Relaxed crystal structures

Sc2Se2S (C2/m), relaxed in r2SCANh:
{"group": "C2/m", "cell": {"a": 6.521, "b": 11.448, "c": 6.483, "beta": 107.22}, "sites": [["Sc", "2a", 0, 0, 0], ["Sc", "2d", 0, 0.5, 0.5], ["Sc", "4g", 0, 0.3377, 0], ["Se", "8j", 0.2424, 0.1639, 0.2515], ["S", "4i", 0.2746, 0, 0.7682]]}

Sc31GaSe32S16 (C2/m), relaxed in r2SCANh:
{"group": "C2/m", "cell": {"a": 13.04, "b": 22.877, "c": 12.976, "beta": 107.37}, "sites": [["Ga", "2a", 0, 0, 0], ["Sc", "2b", 0, 0.5, 0], ["Sc", "2c", 0, 0, 0.5], ["Sc", "2d", 0, 0.5, 0.5], ["Sc", "4e", 0.25, 0.25, 0], ["Sc", "4f", 0.25, 0.25, 0.5], ["Sc", "8j", -0.0006, 0.2503, 0.2499], ["Sc", "4i", 0.2522, 0, 0.2513], ["Sc", "4i", 0.749, 0, 0.2501], ["Sc", "4g", 0, 0.17, 0], ["Sc", "4g", 0, 0.3317, 0], ["Sc", "4h", 0, 0.1686, 0.5], ["Sc", "4h", 0, 0.3308, 0.5], ["Sc", "8j", 0.2489, 0.0804, -0.0025], ["Sc", "8j", 0.2497, 0.0812, 0.4993], ["Se", "8j", 0.1149, 0.0779, 0.1193], ["Se", "8j", 0.6203, 0.0822, 0.1263], ["Se", "8j", 0.3717, 0.3317, 0.1261], ["Se", "8j", 0.8703, 0.3324, 0.1253], ["Se", "8j", 0.1217, 0.0821, 0.625], ["Se", "8j", 0.6214, 0.0822, 0.6266], ["Se", "8j", 0.3716, 0.3319, 0.6264], ["Se", "8j", 0.8714, 0.3321, 0.6255], ["S", "4i", 0.1371, 0, 0.3833], ["S", "4i", 0.6367, 0, 0.3853], ["S", "4i", 0.1396, 0, 0.8803], ["S", "4i", 0.6375, 0, 0.8848], ["S", "8j", 0.3869, 0.25, 0.384], ["S", "8j", 0.387, 0.2499, 0.8836]]}

AuSc31Se32S16 (C2/m), relaxed in r2SCANh:
{"group": "C2/m", "cell": {"a": 13.132, "b": 22.867, "c": 13.034, "beta": 108.03}, "sites": [["Au", "2a", 0, 0, 0], ["Sc", "2b", 0, 0.5, 0], ["Sc", "2c", 0, 0, 0.5], ["Sc", "2d", 0, 0.5, 0.5], ["Sc", "4e", 0.25, 0.25, 0], ["Sc", "4f", 0.25, 0.25, 0.5], ["Sc", "8j", -0.0012, 0.2513, 0.25], ["Sc", "4i", 0.2525, 0, 0.249], ["Sc", "4i", 0.7417, 0, 0.2546], ["Sc", "4g", 0, 0.1704, 0], ["Sc", "4g", 0, 0.3311, 0], ["Sc", "4h", 0, 0.1686, 0.5], ["Sc", "4h", 0, 0.3305, 0.5], ["Sc", "8j", 0.2487, 0.0792, -0.0109], ["Sc", "8j", 0.2489, 0.0811, 0.4953], ["Se", "8j", 0.1166, 0.0776, 0.1162], ["Se", "8j", 0.617, 0.0829, 0.1277], ["Se", "8j", 0.3736, 0.3316, 0.1264], ["Se", "8j", 0.8698, 0.333, 0.1231], ["Se", "8j", 0.1244, 0.0822, 0.6218], ["Se", "8j", 0.622, 0.0824, 0.628], ["Se", "8j", 0.3733, 0.3315, 0.6269], ["Se", "8j", 0.8721, 0.3325, 0.6239], ["S", "4i", 0.1361, 0, 0.3797], ["S", "4i", 0.635, 0, 0.3897], ["S", "4i", 0.1486, 0, 0.8671], ["S", "4i", 0.6393, 0, 0.8884], ["S", "8j", 0.3866, 0.25, 0.3835], ["S", "8j", 0.3867, 0.2502, 0.8829]]}

AgSc31Se32S16 (C2/m), relaxed in r2SCANh:
{"group": "C2/m", "cell": {"a": 13.114, "b": 22.859, "c": 13.03, "beta": 107.69}, "sites": [["Ag", "2a", 0, 0, 0], ["Sc", "2b", 0, 0.5, 0], ["Sc", "2c", 0, 0, 0.5], ["Sc", "2d", 0, 0.5, 0.5], ["Sc", "4e", 0.25, 0.25, 0], ["Sc", "4f", 0.25, 0.25, 0.5], ["Sc", "8j", -0.0011, 0.2511, 0.2501], ["Sc", "4i", 0.2518, 0, 0.2488], ["Sc", "4i", 0.7438, 0, 0.2534], ["Sc", "4g", 0, 0.1695, 0], ["Sc", "4g", 0, 0.3311, 0], ["Sc", "4h", 0, 0.1685, 0.5], ["Sc", "4h", 0, 0.3308, 0.5], ["Sc", "8j", 0.2492, 0.0795, -0.0091], ["Sc", "8j", 0.2492, 0.081, 0.4962], ["Se", "8j", 0.1179, 0.0786, 0.1187], ["Se", "8j", 0.6174, 0.0828, 0.1274], ["Se", "8j", 0.3728, 0.3317, 0.1262], ["Se", "8j", 0.8698, 0.333, 0.1236], ["Se", "8j", 0.1235, 0.0822, 0.6225], ["Se", "8j", 0.6215, 0.0823, 0.6276], ["Se", "8j", 0.3727, 0.3316, 0.6269], ["Se", "8j", 0.8717, 0.3324, 0.6242], ["S", "4i", 0.1365, 0, 0.3808], ["S", "4i", 0.6357, 0, 0.389], ["S", "4i", 0.1468, 0, 0.8708], ["S", "4i", 0.6391, 0, 0.8879], ["S", "8j", 0.3869, 0.25, 0.3841], ["S", "8j", 0.3873, 0.2503, 0.8836]]}

CuSc31Se32S16 (C2/m), relaxed in r2SCANh:
{"group": "C2/m", "cell": {"a": 13.087, "b": 22.847, "c": 13.026, "beta": 107.69}, "sites": [["Cu", "2a", 0, 0, 0], ["Sc", "2b", 0, 0.5, 0], ["Sc", "2c", 0, 0, 0.5], ["Sc", "2d", 0, 0.5, 0.5], ["Sc", "4e", 0.25, 0.25, 0], ["Sc", "4f", 0.25, 0.25, 0.5], ["Sc", "8j", -0.0012, 0.2511, 0.25], ["Sc", "4i", 0.2513, 0, 0.2488], ["Sc", "4i", 0.7447, 0, 0.2527], ["Sc", "4g", 0, 0.1695, 0], ["Sc", "4g", 0, 0.3313, 0], ["Sc", "4h", 0, 0.1686, 0.5], ["Sc", "4h", 0, 0.3308, 0.5], ["Sc", "8j", 0.2478, 0.0792, -0.0092], ["Sc", "8j", 0.2491, 0.081, 0.4965], ["Se", "8j", 0.1104, 0.0742, 0.1124], ["Se", "8j", 0.618, 0.0827, 0.1273], ["Se", "8j", 0.3728, 0.3316, 0.1263], ["Se", "8j", 0.8693, 0.3333, 0.1235], ["Se", "8j", 0.1233, 0.0823, 0.6227], ["Se", "8j", 0.6219, 0.0824, 0.6281], ["Se", "8j", 0.3727, 0.3317, 0.6271], ["Se", "8j", 0.8717, 0.3324, 0.6244], ["S", "4i", 0.1361, 0, 0.3809], ["S", "4i", 0.6357, 0, 0.3887], ["S", "4i", 0.1445, 0, 0.8709], ["S", "4i", 0.6393, 0, 0.8877], ["S", "8j", 0.3867, 0.25, 0.384], ["S", "8j", 0.3872, 0.2504, 0.8835]]}

PdSc32Se32S15 (Cm), relaxed in r2SCANh:
{"group": "Cm", "cell": {"a": 13.058, "b": 22.885, "c": 12.976, "beta": 107.29}, "sites": [["Pd", "2a", 0.1114, 0, 0.3561], ["Sc", "2a", 0.0013, 0, -0.0001], ["Sc", "2a", 0.501, 0, -0.0007], ["Sc", "2a", -0.0033, 0, 0.5133], ["Sc", "2a", 0.4988, 0, 0.5004], ["Sc", "4b", 0.2498, 0.2499, -0.0006], ["Sc", "4b", 0.2503, 0.2495, 0.5001], ["Sc", "4b", -0.0003, 0.2504, 0.2499], ["Sc", "4b", -0.0014, 0.251, 0.7488], ["Sc", "2a", 0.2587, 0, 0.2485], ["Sc", "2a", 0.7504, 0, 0.2509], ["Sc", "2a", 0.2511, 0, 0.7483], ["Sc", "2a", 0.7484, 0, 0.752], ["Sc", "4b", 0.0003, 0.1689, 0.0006], ["Sc", "4b", 0.0002, 0.3311, -0.0001], ["Sc", "4b", 0.0002, 0.169, 0.5002], ["Sc", "4b", -0.0006, 0.3312, 0.5002], ["Sc", "4b", 0.2497, 0.0814, -0.0013], ["Sc", "4b", 0.7511, 0.0814, 0.0013], ["Sc", "4b", 0.2421, 0.0782, 0.4902], ["Sc", "4b", 0.7491, 0.0817, 0.4996], ["Se", "4b", 0.1219, 0.0813, 0.1275], ["Se", "4b", 0.6219, 0.082, 0.1261], ["Se", "4b", 0.3712, 0.3319, 0.126], ["Se", "4b", 0.871, 0.3322, 0.1249], ["Se", "4b", 0.1233, 0.0827, 0.6264], ["Se", "4b", 0.6214, 0.0819, 0.6258], ["Se", "4b", 0.371, 0.3319, 0.6252], ["Se", "4b", 0.8698, 0.333, 0.6238], ["Se", "4b", 0.8787, 0.082, 0.8749], ["Se", "4b", 0.3791, 0.0819, 0.8739], ["Se", "4b", 0.6278, 0.332, 0.8743], ["Se", "4b", 0.1288, 0.3322, 0.8742], ["Se", "4b", 0.8828, 0.0804, 0.3764], ["Se", "4b", 0.3802, 0.0822, 0.3738], ["Se", "4b", 0.627, 0.3317, 0.3724], ["Se", "4b", 0.1292, 0.3321, 0.3744], ["S", "2a", 0.638, 0, 0.3844], ["S", "2a", 0.1373, 0, 0.8837], ["S", "2a", 0.6379, 0, 0.8855], ["S", "2a", 0.8605, 0, 0.6185], ["S", "2a", 0.3585, 0, 0.6102], ["S", "2a", 0.864, 0, 0.1172], ["S", "2a", 0.3646, 0, 0.1132], ["S", "4b", 0.3873, 0.2499, 0.3841], ["S", "4b", 0.3874, 0.2501, 0.8843], ["S", "4b", 0.6125, 0.25, 0.6159], ["S", "4b", 0.6127, 0.2498, 0.1158]]}

AgSc31Se32S16 (P1), relaxed in r2SCANh:
{"group": "P1", "cell": {"a": 13.032, "b": 13.184, "c": 12.942, "alpha": 98.47, "beta": 107.02, "gamma": 60.58}, "sites": [["Ag", "1a", 0.1756, 0.1585, 0.0038], ["Sc", "1a", 0.669, 0.1614, -0.0003], ["Sc", "1a", 0.1686, 0.6627, 0.0005], ["Sc", "1a", 0.6684, 0.6633, -0.0004], ["Sc", "1a", 0.1691, 0.1616, 0.4996], ["Sc", "1a", 0.6687, 0.1628, 0.4999], ["Sc", "1a", 0.1684, 0.662, 0.5], ["Sc", "1a", 0.6688, 0.662, 0.4989], ["Sc", "1a", 0.3294, 0.3388, 0.0032], ["Sc", "1a", 0.8287, 0.3417, -0.0077], ["Sc", "1a", 0.3364, 0.8339, 0.0044], ["Sc", "1a", 0.8316, 0.8385, -0.0004], ["Sc", "1a", 0.3316, 0.3374, 0.5003], ["Sc", "1a", 0.8308, 0.338, 0.4997], ["Sc", "1a", 0.3304, 0.8385, 0.5003], ["Sc", "1a", 0.8313, 0.8378, 0.4999], ["Sc", "1a", 0.0009, 0.0005, -0.0008], ["Sc", "1a", 0.5002, -0.0028, 0.0075], ["Sc", "1a", -0.0037, 0.501, -0.0057], ["Sc", "1a", 0.5007, 0.4982, 0], ["Sc", "1a", -0.0002, 0.0005, 0.4993], ["Sc", "1a", 0.5009, -0.0001, 0.5012], ["Sc", "1a", -0.0003, 0.4996, 0.4998], ["Sc", "1a", 0.4996, 0.5002, 0.4986], ["Sc", "1a", 0.2577, -0.0027, 0.2496], ["Sc", "1a", 0.7508, -0.0001, 0.2504], ["Sc", "1a", 0.2493, 0.5007, 0.2505], ["Sc", "1a", 0.7522, 0.4984, 0.249], ["Sc", "1a", 0.2481, -0.0005, 0.7503], ["Sc", "1a", 0.7495, 0.0001, 0.7502], ["Sc", "1a", 0.2497, 0.5002, 0.75], ["Sc", "1a", 0.7467, 0.5037, 0.7488], ["Se", "1a", 0.0468, 0.166, 0.1207], ["Se", "1a", 0.5394, 0.164, 0.1272], ["Se", "1a", 0.0392, 0.6628, 0.1251], ["Se", "1a", 0.541, 0.661, 0.1269], ["Se", "1a", 0.0389, 0.1641, 0.626], ["Se", "1a", 0.5393, 0.1642, 0.6265], ["Se", "1a", 0.039, 0.6636, 0.626], ["Se", "1a", 0.5364, 0.6656, 0.6237], ["Se", "1a", 0.1969, 0.3371, 0.1231], ["Se", "1a", 0.7066, 0.3348, 0.1237], ["Se", "1a", 0.2018, 0.8374, 0.1262], ["Se", "1a", 0.7073, 0.834, 0.1271], ["Se", "1a", 0.2026, 0.336, 0.6263], ["Se", "1a", 0.7007, 0.3375, 0.6239], ["Se", "1a", 0.2013, 0.8369, 0.6261], ["Se", "1a", 0.703, 0.8362, 0.6258], ["Se", "1a", 0.4599, 0.3361, 0.3732], ["Se", "1a", 0.9619, 0.3347, 0.3729], ["Se", "1a", 0.4623, 0.8349, 0.3766], ["Se", "1a", 0.9613, 0.836, 0.3739], ["Se", "1a", 0.4586, 0.3347, 0.8744], ["Se", "1a", 0.9506, 0.3452, 0.8651], ["Se", "1a", 0.4602, 0.8372, 0.875], ["Se", "1a", 0.9621, 0.8366, 0.8736], ["Se", "1a", 0.299, 0.163, 0.3749], ["Se", "1a", 0.7975, 0.1637, 0.374], ["Se", "1a", 0.2962, 0.6639, 0.3736], ["Se", "1a", 0.7984, 0.6629, 0.3737], ["Se", "1a", 0.2928, 0.1633, 0.8807], ["Se", "1a", 0.7977, 0.1631, 0.8736], ["Se", "1a", 0.2984, 0.6634, 0.8751], ["Se", "1a", 0.7937, 0.6684, 0.8729], ["S", "1a", 0.1382, 0, 0.3831], ["S", "1a", 0.6381, -0.0007, 0.3846], ["S", "1a", 0.1379, 0.4989, 0.3844], ["S", "1a", 0.6382, 0.499, 0.3831], ["S", "1a", 0.1392, 0.0013, 0.8878], ["S", "1a", 0.637, -0.0003, 0.885], ["S", "1a", 0.1381, 0.5, 0.8842], ["S", "1a", 0.6331, 0.5029, 0.8827], ["S", "1a", 0.3839, 0.9814, 0.128], ["S", "1a", 0.8631, 0.0016, 0.1158], ["S", "1a", 0.3624, 0.5007, 0.1165], ["S", "1a", 0.8615, 0.501, 0.113], ["S", "1a", 0.3616, 0.0013, 0.6171], ["S", "1a", 0.8619, 0.0008, 0.6153], ["S", "1a", 0.3619, 0.5007, 0.6154], ["S", "1a", 0.8614, 0.5012, 0.6139]]}

AgSc31Se32S16 (P-1), relaxed in r2SCANh:
{"group": "P-1", "cell": {"a": 13.123, "b": 13.163, "c": 13.064, "alpha": 99.1, "beta": 108.12, "gamma": 60.16}, "sites": [["Ag", "1a", 0, 0, 0], ["Sc", "1b", 0, 0, 0.5], ["Sc", "1c", 0, 0.5, 0], ["Sc", "1d", 0.5, 0, 0], ["Sc", "1e", 0.5, 0.5, 0], ["Sc", "1f", 0.5, 0, 0.5], ["Sc", "1g", 0, 0.5, 0.5], ["Sc", "1h", 0.5, 0.5, 0.5], ["Sc", "2i", 0.748, 0.5027, 0.2502], ["Sc", "2i", 0.2514, 0.503, 0.2536], ["Sc", "2i", 0.2518, -0.0003, 0.2475], ["Sc", "2i", 0.7402, -0.0002, 0.2563], ["Sc", "2i", 0.8305, 0.3391, -0.0002], ["Sc", "2i", 0.6692, 0.661, -0.0016], ["Sc", "2i", 0.8294, 0.3379, 0.4998], ["Sc", "2i", 0.6691, 0.6613, 0.5001], ["Sc", "2i", 0.1699, 0.1618, 0.9923], ["Sc", "2i", 0.3307, 0.8391, 0.9911], ["Sc", "2i", 0.1675, 0.1611, 0.4939], ["Sc", "2i", 0.3286, 0.8339, 0.4907], ["Se", "2i", 0.0403, 0.1586, 0.1187], ["Se", "2i", 0.1986, 0.8418, 0.1181], ["Se", "2i", 0.5349, 0.1659, 0.128], ["Se", "2i", 0.7001, 0.8341, 0.1268], ["Se", "2i", 0.0422, 0.6638, 0.1269], ["Se", "2i", 0.7047, 0.3375, 0.126], ["Se", "2i", 0.538, 0.6663, 0.1227], ["Se", "2i", 0.2034, 0.336, 0.1247], ["Se", "2i", 0.0419, 0.1655, 0.6206], ["Se", "2i", 0.2073, 0.8351, 0.6203], ["Se", "2i", 0.5395, 0.166, 0.629], ["Se", "2i", 0.7039, 0.8355, 0.628], ["Se", "2i", 0.0426, 0.663, 0.6272], ["Se", "2i", 0.5394, 0.6652, 0.6237], ["Se", "2i", 0.2043, 0.3347, 0.6231], ["Se", "2i", 0.1359, 0.0001, 0.8625], ["S", "2i", 0.7013, 0.3438, 0.617], ["S", "2i", 0.1357, -0.0018, 0.3783], ["S", "2i", 0.6356, 0.0021, 0.3925], ["S", "2i", 0.6392, -0.0004, 0.8887], ["S", "2i", 0.1371, 0.5001, 0.3836], ["S", "2i", 0.6354, 0.5008, 0.3825], ["S", "2i", 0.1369, 0.5, 0.8837], ["S", "2i", 0.637, 0.4975, 0.8816]]}
